Relaxed point defects in MoS2 (P63/mmc)

Each is one defect in a periodic cell, named by the atoms that it adds and removes. Nearby atoms may have rearranged, and its site needn't be the most stable one. Unless it was free, the lattice is the bulk crystal's, which may come from another functional.

One Mo vacancy (Mo37S76, charge -3, atomic moments summing to 0.8 μB), relaxed in r2SCAN+rVV10:
113
Lattice="-11.1056 -8.2438 0 1.5865 -13.7396 0 -3.173 -5.4959 12.4342" pbc="T T T"
S -4.807 -15.607 1.541
S -1.655 -15.611 1.539
S -3.229 -12.862 1.537
S -0.132 -12.9 1.505
S -9.535 -12.782 1.541
S -6.36 -12.833 1.54
S -7.889 -10.093 1.543
S -4.725 -10.091 1.54
S -3.153 -7.34 1.543
S -0.004 -7.277 1.541
S -4.789 -4.607 1.547
S -1.594 -4.549 1.546
S -7.911 -21.096 1.607
S -6.395 -18.351 1.558
S -9.538 -18.275 1.572
S -7.952 -15.547 1.553
S -1.535 -10.107 1.558
S -11.111 -9.998 1.572
S -6.328 -7.348 1.553
Mo -6.333 -20.181 3.116
Mo -7.963 -17.387 3.105
Mo -4.798 -17.431 3.103
Mo -6.363 -14.653 3.101
Mo -3.23 -14.691 3.097
Mo -9.535 -14.607 3.1
Mo -0.098 -14.646 3.089
Mo -1.631 -11.974 3.082
Mo -11.114 -11.864 3.099
Mo -7.929 -11.912 3.101
Mo -4.78 -11.92 3.097
Mo -6.305 -9.185 3.103
Mo -3.14 -9.175 3.096
Mo -9.431 -9.134 3.111
Mo 0.049 -9.104 3.097
Mo -4.743 -6.438 3.101
Mo -1.589 -6.384 3.098
Mo -3.207 -3.682 3.099
S -9.539 -18.272 4.633
S -0.074 -12.869 4.608
S -1.534 -10.116 4.625
S -11.121 -9.997 4.627
S -7.856 -21.126 4.674
S -6.391 -18.344 4.656
S -3.199 -18.347 4.655
S -4.803 -15.604 4.661
S -1.647 -15.603 4.653
S -11.111 -15.523 4.657
S -7.953 -15.544 4.651
S -3.214 -12.857 4.65
S -9.537 -12.782 4.659
S -6.357 -12.832 4.659
S -7.882 -10.1 4.665
S -4.72 -10.092 4.657
S -6.315 -7.353 4.657
S -3.151 -7.343 4.653
S -1.595 -4.55 4.651
S -11.106 -22.899 7.759
S -9.518 -20.152 7.757
S -6.344 -20.151 7.76
S -11.103 -17.403 7.756
S -7.933 -17.404 7.757
S -4.757 -17.405 7.765
S -1.586 -17.404 7.769
S -12.692 -14.654 7.767
S -9.519 -14.654 7.763
S -6.344 -14.656 7.764
S -3.17 -14.656 7.764
S -11.107 -11.906 7.766
S -7.933 -11.908 7.765
S -4.758 -11.908 7.763
S -1.583 -11.909 7.757
S -9.519 -9.159 7.758
S -6.345 -9.158 7.762
S -3.17 -9.159 7.763
S -4.758 -6.41 7.766
Mo -9.52 -23.815 9.322
Mo -11.105 -21.07 9.317
Mo -7.931 -21.069 9.316
Mo -12.69 -18.321 9.318
Mo -9.519 -18.32 9.315
Mo -6.345 -18.32 9.321
Mo -3.174 -18.321 9.327
Mo -11.105 -15.573 9.321
Mo -7.932 -15.574 9.32
Mo -4.757 -15.573 9.321
Mo -1.585 -15.571 9.324
Mo -12.691 -12.824 9.326
Mo -9.52 -12.823 9.322
Mo -6.345 -12.825 9.321
Mo -3.171 -12.825 9.32
Mo -7.934 -10.075 9.319
Mo -4.759 -10.077 9.32
Mo -6.345 -7.327 9.322
Mo -3.173 -7.327 9.322
S -11.106 -22.898 10.882
S -7.933 -22.898 10.877
S -12.689 -20.152 10.877
S -9.518 -20.152 10.874
S -6.346 -20.151 10.877
S -11.104 -17.405 10.875
S -7.933 -17.405 10.875
S -4.759 -17.404 10.884
S -1.585 -17.403 10.885
S -12.69 -14.654 10.884
S -9.518 -14.656 10.878
S -6.343 -14.657 10.878
S -3.169 -14.655 10.883
S -11.106 -11.908 10.885
S -7.932 -11.906 10.878
S -4.757 -11.908 10.877
S -6.345 -9.16 10.877
S -3.171 -9.159 10.877
S -4.76 -6.411 10.885

One Mo vacancy (Mo17S36, charge +2), relaxed in HSE06:
53
Lattice="9.5191 0 0 4.7595 8.2438 0 0 0 12.4342" pbc="T T T"
S 1.628 0.797 1.55
S 4.743 6.368 1.536
S 4.764 0.908 1.56
S 3.098 3.631 1.599
S 6.337 3.67 1.574
S 9.49 3.754 1.61
S 7.978 6.375 1.562
S 11.099 6.412 1.564
S 8.262 1.118 2.072
Mo 6.357 7.286 3.042
Mo 3.158 1.758 3.108
Mo 6.261 1.89 3.107
Mo 4.734 4.557 3.103
Mo 11.031 4.6 3.112
Mo 12.701 7.209 3.089
Mo 9.54 7.345 3.103
Mo 7.917 4.618 3.152
S 8.287 1.088 4.119
S 1.622 0.873 4.575
S 4.764 0.918 4.641
S 3.109 3.625 4.617
S 4.761 6.389 4.63
S 11.099 6.428 4.647
S 7.913 6.483 4.641
S 6.318 3.664 4.662
S 9.44 3.785 4.672
S 3.157 1.824 7.804
S 6.331 1.826 7.805
S 9.503 1.825 7.801
S 4.744 4.576 7.805
S 7.919 4.576 7.802
S 11.086 4.572 7.804
S 6.33 7.321 7.805
S 9.505 7.323 7.805
S 12.681 7.32 7.804
Mo 1.575 0.914 9.331
Mo 4.748 0.915 9.332
Mo 7.925 0.917 9.329
Mo 3.162 3.662 9.329
Mo 6.338 3.666 9.326
Mo 9.507 3.663 9.327
Mo 4.753 6.411 9.333
Mo 7.923 6.412 9.33
Mo 11.096 6.411 9.328
S 3.153 1.824 10.854
S 6.332 1.83 10.854
S 9.502 1.827 10.856
S 4.746 4.573 10.852
S 7.915 4.575 10.852
S 11.089 4.575 10.853
S 6.332 7.325 10.856
S 9.504 7.323 10.853
S 12.677 7.323 10.853

One Mo vacancy (Mo17S36, charge +1, atomic moments summing to 0.7 μB), relaxed in HSE06:
53
Lattice="9.5191 0 0 4.7595 8.2438 0 0 0 12.4342" pbc="T T T"
S 4.741 6.37 1.548
S 1.603 0.817 1.589
S 4.755 0.911 1.573
S 3.098 3.63 1.601
S 6.321 3.669 1.571
S 9.467 3.751 1.597
S 7.952 6.395 1.568
S 11.092 6.412 1.571
S 8.267 1.115 2.091
Mo 3.146 1.764 3.112
Mo 6.257 1.898 3.114
Mo 4.724 4.556 3.109
Mo 7.913 4.605 3.136
Mo 11.022 4.591 3.11
Mo 12.702 7.207 3.101
Mo 6.346 7.289 3.077
Mo 9.528 7.34 3.108
S 8.278 1.096 4.127
S 1.612 0.849 4.602
S 4.753 0.914 4.644
S 3.102 3.629 4.619
S 4.749 6.38 4.648
S 11.092 6.418 4.647
S 7.92 6.451 4.648
S 6.311 3.668 4.665
S 9.443 3.757 4.651
S 3.156 1.826 7.798
S 6.33 1.827 7.799
S 9.501 1.827 7.796
S 4.742 4.576 7.799
S 7.917 4.577 7.797
S 11.086 4.574 7.797
S 6.329 7.324 7.799
S 9.504 7.325 7.8
S 12.679 7.324 7.798
Mo 1.573 0.915 9.328
Mo 4.747 0.917 9.328
Mo 7.922 0.917 9.327
Mo 3.16 3.662 9.327
Mo 6.335 3.665 9.325
Mo 9.505 3.663 9.326
Mo 4.75 6.412 9.33
Mo 7.921 6.413 9.328
Mo 11.094 6.411 9.326
S 3.153 1.825 10.857
S 6.332 1.829 10.856
S 9.501 1.827 10.858
S 4.743 4.574 10.855
S 7.915 4.576 10.855
S 11.088 4.576 10.855
S 6.331 7.326 10.858
S 9.504 7.324 10.854
S 12.676 7.324 10.855

One Mo vacancy (Mo17S36), relaxed in HSE06:
53
Lattice="9.5191 0 0 4.7595 8.2438 0 0 0 12.4342" pbc="T T T"
S 1.601 0.84 1.582
S 4.742 0.914 1.576
S 3.1 3.628 1.6
S 6.319 3.667 1.562
S 9.461 3.74 1.568
S 4.748 6.382 1.56
S 7.931 6.418 1.577
S 11.091 6.412 1.57
S 8.268 1.106 2.085
Mo 3.127 1.759 3.108
Mo 6.258 1.895 3.106
Mo 4.725 4.557 3.107
Mo 7.926 4.595 3.105
Mo 11.016 4.583 3.105
Mo 12.702 7.21 3.106
Mo 6.346 7.311 3.108
Mo 9.526 7.337 3.106
S 8.271 1.105 4.125
S 1.608 0.836 4.64
S 4.746 0.913 4.638
S 3.1 3.628 4.613
S 9.462 3.734 4.638
S 7.932 6.415 4.636
S 11.09 6.41 4.641
S 6.32 3.666 4.65
S 4.748 6.381 4.654
S 3.167 1.83 7.793
S 6.341 1.83 7.792
S 9.512 1.83 7.792
S 4.752 4.578 7.794
S 7.927 4.58 7.793
S 11.099 4.579 7.792
S 6.34 7.327 7.794
S 9.514 7.328 7.794
S 12.688 7.328 7.792
Mo 1.584 0.918 9.325
Mo 4.757 0.919 9.325
Mo 7.931 0.919 9.325
Mo 3.169 3.665 9.325
Mo 6.344 3.666 9.324
Mo 9.516 3.666 9.324
Mo 4.758 6.414 9.325
Mo 7.931 6.414 9.325
Mo 11.104 6.414 9.325
S 3.167 1.83 10.857
S 6.342 1.831 10.857
S 9.512 1.83 10.857
S 4.752 4.577 10.855
S 7.927 4.579 10.855
S 11.099 4.579 10.856
S 6.341 7.327 10.856
S 9.515 7.327 10.855
S 12.686 7.328 10.857

One Mo vacancy (Mo17S36, charge -1, atomic moments summing to 0.8 μB), loosely relaxed in HSE06:
53
Lattice="9.5191 0 0 4.7595 8.2438 0 0 0 12.4342" pbc="T T T"
S 1.624 0.834 1.579
S 4.765 0.914 1.57
S 3.08 3.619 1.603
S 6.313 3.674 1.564
S 9.469 3.749 1.577
S 4.752 6.374 1.562
S 7.931 6.413 1.58
S 11.1 6.432 1.564
S 8.308 1.128 2.09
Mo 3.143 1.74 3.105
Mo 6.281 1.892 3.107
Mo 4.711 4.549 3.106
Mo 7.899 4.6 3.106
Mo 11.005 4.61 3.107
Mo 12.707 7.233 3.106
Mo 6.344 7.283 3.107
Mo 9.53 7.339 3.106
S 8.308 1.128 4.122
S 1.623 0.832 4.632
S 4.765 0.913 4.643
S 3.081 3.617 4.609
S 6.313 3.674 4.649
S 9.471 3.749 4.637
S 7.931 6.413 4.633
S 11.1 6.431 4.649
S 4.753 6.374 4.65
S 3.161 1.827 7.791
S 6.336 1.828 7.791
S 9.507 1.828 7.79
S 4.746 4.575 7.793
S 7.922 4.577 7.791
S 11.093 4.576 7.79
S 6.335 7.324 7.792
S 9.509 7.325 7.793
S 12.682 7.325 7.792
Mo 1.579 0.915 9.325
Mo 4.751 0.916 9.325
Mo 7.926 0.916 9.325
Mo 3.162 3.662 9.325
Mo 6.339 3.664 9.324
Mo 9.511 3.664 9.324
Mo 4.753 6.411 9.325
Mo 7.925 6.411 9.325
Mo 11.099 6.411 9.325
S 3.161 1.826 10.859
S 6.336 1.829 10.858
S 9.508 1.828 10.859
S 4.746 4.574 10.856
S 7.922 4.576 10.857
S 11.093 4.576 10.858
S 6.336 7.324 10.858
S 9.509 7.325 10.856
S 12.682 7.326 10.858

One Mo vacancy (Mo17S36, charge -2, atomic moments summing to 1.7 μB), relaxed in HSE06:
53
Lattice="9.5191 0 0 4.7595 8.2438 0 0 0 12.4342" pbc="T T T"
S 1.646 0.867 1.561
S 4.777 0.91 1.584
S 7.928 0.901 1.59
S 3.13 3.641 1.591
S 6.362 3.64 1.593
S 9.502 3.742 1.576
S 4.751 6.424 1.584
S 7.941 6.421 1.561
S 11.099 6.424 1.574
Mo 3.157 1.764 3.093
Mo 6.354 1.793 3.117
Mo 4.744 4.566 3.102
Mo 7.954 4.615 3.103
Mo 11.041 4.608 3.106
Mo 6.381 7.322 3.1
Mo 9.519 7.326 3.102
Mo 12.663 7.342 3.098
S 1.625 0.866 4.621
S 4.756 0.907 4.624
S 7.898 0.897 4.649
S 3.129 3.636 4.611
S 6.358 3.649 4.623
S 9.51 3.741 4.629
S 4.749 6.428 4.615
S 7.941 6.419 4.642
S 11.103 6.429 4.631
S 3.177 1.835 7.788
S 6.352 1.834 7.787
S 9.524 1.837 7.788
S 4.763 4.585 7.791
S 7.938 4.584 7.788
S 11.108 4.584 7.787
S 6.35 7.334 7.789
S 9.524 7.333 7.791
S 12.696 7.335 7.787
Mo 1.595 0.923 9.323
Mo 4.768 0.925 9.323
Mo 7.94 0.923 9.323
Mo 3.178 3.67 9.323
Mo 6.355 3.67 9.323
Mo 9.527 3.673 9.323
Mo 4.767 6.422 9.324
Mo 7.938 6.418 9.323
Mo 11.115 6.419 9.323
S 3.176 1.835 10.859
S 6.353 1.834 10.859
S 9.524 1.837 10.857
S 4.764 4.583 10.855
S 7.938 4.583 10.857
S 11.109 4.584 10.858
S 6.351 7.334 10.859
S 9.524 7.332 10.856
S 12.696 7.335 10.86

One Mo vacancy (Mo17S36, charge -3, atomic moments summing to 0.9 μB), relaxed in HSE06:
53
Lattice="9.5191 0 0 4.7595 8.2438 0 0 0 12.4342" pbc="T T T"
S 7.825 0.85 1.495
S 11.073 6.392 1.548
S 1.572 0.896 1.627
S 4.723 0.908 1.565
S 3.159 3.655 1.571
S 6.364 3.651 1.568
S 9.498 3.694 1.582
S 7.937 6.418 1.557
S 4.757 6.455 1.584
Mo 3.155 1.815 3.102
Mo 6.322 1.79 3.069
Mo 4.758 4.582 3.089
Mo 7.972 4.602 3.087
Mo 11.078 4.582 3.092
Mo 6.405 7.343 3.107
Mo 9.507 7.312 3.089
Mo 12.617 7.329 3.073
S 4.753 0.909 4.61
S 7.912 0.893 4.55
S 6.369 3.638 4.597
S 3.165 3.663 4.616
S 9.507 3.695 4.601
S 7.953 6.404 4.631
S 11.087 6.404 4.623
S 4.743 6.454 4.596
S 1.644 0.86 4.655
S 3.176 1.837 7.784
S 6.353 1.834 7.783
S 9.522 1.838 7.786
S 4.765 4.588 7.788
S 7.94 4.585 7.783
S 11.107 4.585 7.784
S 6.35 7.336 7.784
S 9.524 7.335 7.787
S 12.694 7.338 7.783
Mo 1.595 0.924 9.32
Mo 4.767 0.928 9.322
Mo 7.937 0.923 9.323
Mo 3.178 3.671 9.322
Mo 6.356 3.67 9.32
Mo 9.526 3.675 9.322
Mo 4.766 6.425 9.322
Mo 7.937 6.419 9.321
Mo 11.115 6.419 9.322
S 3.174 1.835 10.861
S 6.352 1.834 10.862
S 9.524 1.838 10.858
S 4.765 4.586 10.854
S 7.938 4.585 10.859
S 11.109 4.584 10.86
S 6.352 7.338 10.86
S 9.523 7.333 10.856
S 12.694 7.337 10.862

One Mo vacancy (Mo17S36, charge -4), relaxed in HSE06:
53
Lattice="9.5191 0 0 4.7595 8.2438 0 0 0 12.4342" pbc="T T T"
S 1.609 0.881 1.609
S 4.747 0.912 1.57
S 7.905 0.902 1.609
S 3.151 3.647 1.58
S 6.372 3.645 1.584
S 9.509 3.754 1.567
S 4.756 6.439 1.594
S 7.943 6.431 1.559
S 11.098 6.422 1.561
Mo 3.169 1.796 3.105
Mo 6.325 1.79 3.098
Mo 4.759 4.575 3.1
Mo 7.96 4.635 3.092
Mo 11.074 4.607 3.092
Mo 6.396 7.316 3.106
Mo 9.512 7.322 3.1
Mo 12.646 7.316 3.109
S 1.636 0.867 4.624
S 4.755 0.908 4.635
S 7.897 0.881 4.615
S 6.377 3.644 4.608
S 3.146 3.652 4.618
S 9.504 3.709 4.58
S 4.758 6.431 4.619
S 7.949 6.418 4.641
S 11.092 6.406 4.639
S 3.173 1.836 7.782
S 6.354 1.831 7.781
S 9.523 1.838 7.79
S 4.763 4.585 7.793
S 7.94 4.584 7.785
S 11.105 4.582 7.784
S 6.351 7.332 7.785
S 9.523 7.333 7.788
S 12.692 7.336 7.782
Mo 1.598 0.918 9.323
Mo 4.765 0.93 9.325
Mo 7.935 0.92 9.325
Mo 3.173 3.666 9.325
Mo 6.358 3.666 9.324
Mo 9.525 3.678 9.329
Mo 4.765 6.425 9.327
Mo 7.935 6.416 9.326
Mo 11.118 6.412 9.325
S 3.173 1.831 10.868
S 6.353 1.83 10.869
S 9.524 1.835 10.861
S 4.764 4.582 10.859
S 7.936 4.584 10.866
S 11.11 4.582 10.869
S 6.352 7.336 10.868
S 9.525 7.332 10.863
S 12.692 7.338 10.869

One interstitial Mo atom (Mo19S36), relaxed in r2SCAN+rVV10:
55
Lattice="9.5191 0 0 4.7595 8.2438 0 0 0 12.4342" pbc="T T T"
Mo 2.998 1.931 0.419
S 7.886 0.93 1.636
S 6.327 3.69 1.647
S 9.538 3.655 1.647
S 11.079 6.44 1.629
S 1.531 0.833 1.685
S 4.655 0.988 1.673
S 3.22 3.748 1.677
S 4.754 6.415 1.673
S 7.911 6.421 1.653
Mo 9.477 1.8 3.197
Mo 6.317 1.863 3.194
Mo 7.933 4.575 3.187
Mo 11.103 4.623 3.199
Mo 9.484 7.321 3.205
Mo 12.656 7.34 3.192
Mo 3.105 1.863 3.337
Mo 4.77 4.601 3.253
Mo 6.329 7.291 3.259
S 9.515 3.657 4.74
S 1.524 0.894 4.803
S 4.751 0.919 4.764
S 7.892 0.917 4.753
S 3.152 3.723 4.802
S 6.373 3.669 4.77
S 4.716 6.431 4.79
S 7.948 6.39 4.772
S 11.088 6.44 4.757
S 3.207 1.816 7.636
S 6.403 1.829 7.668
S 9.517 1.83 7.669
S 4.816 4.581 7.662
S 7.959 4.567 7.696
S 11.1 4.584 7.667
S 6.367 7.284 7.662
S 9.548 7.282 7.668
S 12.713 7.315 7.698
Mo 1.59 0.887 9.166
Mo 4.827 0.882 9.179
Mo 7.962 0.91 9.249
Mo 3.204 3.691 9.163
Mo 6.374 3.651 9.243
Mo 9.549 3.651 9.241
Mo 4.791 6.398 9.238
Mo 7.959 6.406 9.242
Mo 11.13 6.396 9.245
S 3.212 1.819 10.632
S 6.357 1.807 10.788
S 9.573 1.808 10.789
S 11.15 4.547 10.786
S 4.764 4.554 10.779
S 7.957 4.567 10.801
S 6.369 7.338 10.78
S 9.547 7.326 10.789
S 12.716 7.311 10.802

One interstitial Mo atom (Mo19S36, charge -2), loosely relaxed in r2SCAN+rVV10:
55
Lattice="9.5191 0 0 4.7595 8.2438 0 0 0 12.4342" pbc="T T T"
Mo 3.143 1.827 0.435
S 1.54 0.9 1.629
S 4.781 0.924 1.633
S 3.184 3.696 1.627
S 6.33 3.662 1.648
S 7.932 0.936 1.662
S 9.542 3.665 1.662
S 4.769 6.412 1.659
S 7.939 6.438 1.663
S 11.104 6.415 1.653
Mo 6.345 1.836 3.22
Mo 9.494 1.834 3.238
Mo 4.754 4.587 3.219
Mo 7.926 4.577 3.191
Mo 11.093 4.6 3.241
Mo 6.33 7.311 3.236
Mo 9.525 7.309 3.24
Mo 12.684 7.325 3.203
Mo 3.161 1.822 3.322
S 1.552 0.903 4.786
S 4.779 0.903 4.78
S 7.916 0.901 4.775
S 3.167 3.689 4.78
S 6.357 3.675 4.762
S 9.5 3.678 4.768
S 4.735 6.414 4.774
S 7.931 6.397 4.764
S 11.127 6.428 4.78
S 3.178 1.831 7.635
S 6.384 1.849 7.657
S 9.495 1.845 7.662
S 4.802 4.59 7.662
S 7.942 4.577 7.701
S 11.073 4.591 7.662
S 6.345 7.293 7.66
S 9.525 7.287 7.659
S 12.697 7.326 7.695
Mo 1.56 0.895 9.164
Mo 4.805 0.891 9.157
Mo 7.937 0.926 9.24
Mo 3.178 3.709 9.161
Mo 6.354 3.658 9.243
Mo 9.532 3.655 9.246
Mo 4.774 6.405 9.238
Mo 7.936 6.424 9.243
Mo 11.103 6.405 9.232
S 3.185 1.832 10.661
S 6.32 1.814 10.786
S 9.549 1.809 10.791
S 4.742 4.559 10.784
S 7.937 4.581 10.805
S 11.135 4.566 10.785
S 12.693 7.323 10.797
S 6.344 7.354 10.786
S 9.527 7.351 10.781

One interstitial Mo atom (Mo19S36, charge -4), relaxed in r2SCAN+rVV10:
55
Lattice="9.5191 0 0 4.7595 8.2438 0 0 0 12.4342" pbc="T T T"
Mo 3.15 1.82 0.467
S 1.472 0.858 1.547
S 4.846 0.89 1.568
S 3.191 3.749 1.568
S 6.345 3.666 1.65
S 7.928 0.945 1.679
S 9.532 3.663 1.657
S 4.771 6.405 1.674
S 7.938 6.425 1.659
S 11.107 6.411 1.677
Mo 3.167 1.828 3.236
Mo 6.344 1.861 3.246
Mo 4.779 4.571 3.241
Mo 7.932 4.581 3.21
Mo 11.084 4.578 3.248
Mo 12.687 7.326 3.209
Mo 9.497 1.854 3.255
Mo 6.35 7.297 3.252
Mo 9.506 7.301 3.251
S 1.594 0.92 4.762
S 4.745 0.917 4.763
S 7.919 0.901 4.788
S 3.17 3.653 4.761
S 6.365 3.679 4.79
S 9.501 3.675 4.786
S 4.742 6.414 4.785
S 7.93 6.397 4.783
S 11.124 6.421 4.781
S 3.176 1.832 7.634
S 6.342 7.294 7.649
S 9.486 1.846 7.658
S 6.382 1.855 7.656
S 4.797 4.593 7.666
S 7.942 4.581 7.702
S 11.075 4.591 7.667
S 9.523 7.289 7.657
S 12.69 7.325 7.694
Mo 1.557 0.891 9.156
Mo 4.796 0.89 9.154
Mo 7.932 0.919 9.239
Mo 3.176 3.701 9.163
Mo 6.358 3.667 9.244
Mo 9.533 3.656 9.248
Mo 4.773 6.416 9.239
Mo 7.932 6.43 9.239
Mo 11.099 6.408 9.235
S 3.17 1.823 10.712
S 6.312 1.819 10.785
S 9.555 1.805 10.793
S 4.74 4.566 10.782
S 7.941 4.587 10.806
S 11.135 4.563 10.79
S 12.69 7.326 10.806
S 6.35 7.368 10.793
S 9.518 7.359 10.785

One interstitial Mo atom (Mo19S36, charge -3, atomic moments summing to 0.8 μB), relaxed in r2SCAN+rVV10:
55
Lattice="9.5191 0 0 4.7595 8.2438 0 0 0 12.4342" pbc="T T T"
Mo 3.146 1.828 0.45
S 1.502 0.879 1.585
S 4.814 0.908 1.6
S 3.188 3.726 1.599
S 7.93 0.94 1.67
S 6.337 3.666 1.651
S 9.535 3.666 1.66
S 4.768 6.41 1.667
S 7.937 6.432 1.662
S 11.103 6.414 1.667
Mo 6.344 1.849 3.232
Mo 9.493 1.846 3.248
Mo 4.764 4.581 3.23
Mo 7.928 4.58 3.202
Mo 11.085 4.59 3.247
Mo 6.339 7.306 3.245
Mo 9.513 7.306 3.248
Mo 12.684 7.326 3.206
Mo 3.16 1.824 3.274
S 1.571 0.913 4.773
S 4.758 0.913 4.77
S 7.916 0.901 4.781
S 3.167 3.669 4.77
S 6.359 3.678 4.776
S 9.498 3.677 4.778
S 4.736 6.415 4.78
S 7.928 6.398 4.775
S 11.123 6.425 4.781
S 3.179 1.831 7.635
S 9.493 1.844 7.66
S 6.385 1.851 7.656
S 4.802 4.59 7.663
S 7.944 4.578 7.702
S 11.076 4.59 7.664
S 6.345 7.292 7.655
S 9.526 7.287 7.658
S 12.696 7.325 7.695
Mo 1.561 0.893 9.159
Mo 4.803 0.89 9.156
Mo 7.937 0.924 9.24
Mo 3.179 3.704 9.162
Mo 6.358 3.66 9.243
Mo 9.534 3.653 9.247
Mo 4.776 6.409 9.238
Mo 7.936 6.426 9.241
Mo 11.103 6.406 9.233
S 3.18 1.826 10.686
S 6.318 1.815 10.786
S 9.554 1.806 10.792
S 4.743 4.56 10.783
S 7.94 4.583 10.805
S 11.137 4.563 10.788
S 12.694 7.324 10.8
S 6.348 7.36 10.788
S 9.525 7.354 10.783

One interstitial Mo atom (Mo19S36, charge -1, atomic moments summing to 0.8 μB), loosely relaxed in r2SCAN+rVV10:
55
Lattice="9.5191 0 0 4.7595 8.2438 0 0 0 12.4342" pbc="T T T"
Mo 3.071 1.854 0.425
S 11.083 6.429 1.64
S 1.495 0.866 1.651
S 7.893 0.932 1.653
S 4.719 0.962 1.66
S 3.187 3.712 1.652
S 6.317 3.675 1.653
S 9.523 3.664 1.66
S 4.742 6.411 1.664
S 7.912 6.434 1.661
Mo 9.47 1.817 3.221
Mo 6.326 1.85 3.217
Mo 4.748 4.594 3.235
Mo 7.915 4.581 3.192
Mo 11.088 4.612 3.218
Mo 6.308 7.31 3.239
Mo 9.5 7.321 3.219
Mo 12.66 7.333 3.202
Mo 3.131 1.839 3.328
S 1.531 0.904 4.793
S 4.758 0.911 4.776
S 7.897 0.91 4.772
S 3.148 3.705 4.788
S 6.353 3.679 4.77
S 9.496 3.672 4.755
S 4.718 6.423 4.782
S 7.925 6.403 4.764
S 11.095 6.432 4.769
S 3.204 1.823 7.635
S 6.406 1.839 7.661
S 9.519 1.837 7.665
S 4.821 4.586 7.661
S 7.962 4.571 7.698
S 11.099 4.586 7.664
S 6.369 7.288 7.661
S 9.548 7.283 7.662
S 12.717 7.319 7.695
Mo 1.588 0.892 9.166
Mo 4.828 0.886 9.165
Mo 7.962 0.916 9.243
Mo 3.204 3.699 9.162
Mo 6.376 3.654 9.243
Mo 9.552 3.652 9.243
Mo 4.795 6.402 9.238
Mo 7.96 6.413 9.242
Mo 11.127 6.4 9.236
S 3.216 1.827 10.648
S 6.35 1.808 10.785
S 9.572 1.807 10.788
S 4.765 4.557 10.781
S 7.958 4.572 10.802
S 11.155 4.557 10.783
S 6.369 7.345 10.783
S 9.549 7.338 10.783
S 12.716 7.316 10.797

One interstitial Mo atom (Mo19S36, charge +3, atomic moments summing to 2.8 μB), relaxed in HSE06:
55
Lattice="9.5191 0 0 4.7595 8.2438 0 0 0 12.4342" pbc="T T T"
S 1.579 0.907 1.643
S 4.758 0.907 1.61
S 7.937 0.907 1.637
S 3.168 3.662 1.608
S 6.352 3.663 1.599
S 9.519 3.666 1.625
S 4.758 6.418 1.636
S 7.937 6.405 1.626
S 11.101 6.405 1.629
Mo 3.184 1.834 3.131
Mo 6.328 1.836 3.128
Mo 4.758 4.554 3.127
Mo 9.512 1.841 3.172
Mo 7.925 4.569 3.151
Mo 11.103 4.57 3.153
Mo 6.356 7.309 3.173
Mo 9.514 7.322 3.154
Mo 12.673 7.312 3.174
S 1.603 0.921 4.682
S 4.761 0.927 4.675
S 7.913 0.922 4.684
S 3.187 3.655 4.675
S 6.332 3.652 4.674
S 9.517 3.667 4.692
S 4.758 6.386 4.684
S 7.939 6.4 4.694
S 11.097 6.402 4.695
S 3.181 1.842 7.733
S 6.339 1.844 7.734
S 9.52 1.858 7.744
S 4.761 4.577 7.735
S 6.365 7.322 7.744
S 12.675 7.322 7.745
S 7.947 4.592 7.754
S 11.091 4.589 7.753
S 9.517 7.317 7.753
Mo 1.605 0.932 9.254
Mo 4.764 0.922 9.274
Mo 7.923 0.935 9.254
Mo 3.175 3.674 9.274
Mo 6.353 3.674 9.277
Mo 9.52 3.689 9.301
Mo 4.766 6.403 9.255
Mo 7.95 6.407 9.299
Mo 11.094 6.41 9.297
S 3.178 1.838 10.799
S 6.341 1.839 10.802
S 9.52 1.826 10.792
S 4.759 4.578 10.803
S 7.926 4.581 10.828
S 11.11 4.582 10.819
S 6.341 7.337 10.791
S 9.52 7.336 10.817
S 12.699 7.337 10.784
Mo -0.001 0 12.431

One interstitial Mo atom (Mo19S36, charge +2, atomic moments summing to 3.6 μB), relaxed in HSE06:
55
Lattice="9.5191 0 0 4.7595 8.2438 0 0 0 12.4342" pbc="T T T"
S 4.768 0.93 1.638
S 3.185 3.668 1.635
S 6.36 3.674 1.62
S 9.535 3.678 1.633
S 7.951 6.424 1.635
S 11.113 6.42 1.638
S 1.636 0.949 1.652
S 7.942 0.935 1.653
S 4.776 6.424 1.655
Mo 6.344 1.849 3.158
Mo 3.202 1.851 3.183
Mo 9.537 1.851 3.178
Mo 4.772 4.571 3.152
Mo 7.939 4.585 3.159
Mo 11.117 4.586 3.166
Mo 6.372 7.337 3.179
Mo 9.529 7.337 3.167
Mo 12.688 7.329 3.181
S 1.61 0.933 4.706
S 4.784 0.93 4.704
S 7.939 0.933 4.696
S 3.196 3.683 4.702
S 6.351 3.671 4.692
S 9.53 3.679 4.696
S 4.775 6.412 4.693
S 7.95 6.416 4.698
S 11.113 6.418 4.703
S 3.165 1.826 7.725
S 6.329 1.828 7.729
S 9.503 1.832 7.735
S 4.748 4.565 7.731
S 7.927 4.573 7.736
S 11.082 4.56 7.726
S 6.339 7.311 7.732
S 9.494 7.313 7.723
S 12.668 7.311 7.722
Mo 1.59 0.914 9.247
Mo 7.906 0.906 9.249
Mo 4.741 6.393 9.25
Mo 11.076 6.393 9.244
Mo 4.749 0.907 9.26
Mo 3.161 3.658 9.262
Mo 6.339 3.659 9.269
Mo 9.506 3.672 9.275
Mo 7.934 6.395 9.269
S 3.166 1.824 10.789
S 6.327 1.82 10.793
S 9.502 1.819 10.773
S 4.743 4.566 10.794
S 7.918 4.57 10.807
S 11.093 4.576 10.793
S 6.337 7.309 10.775
S 9.51 7.313 10.789
S 12.642 7.294 10.776
Mo -0.001 -0.001 12.43
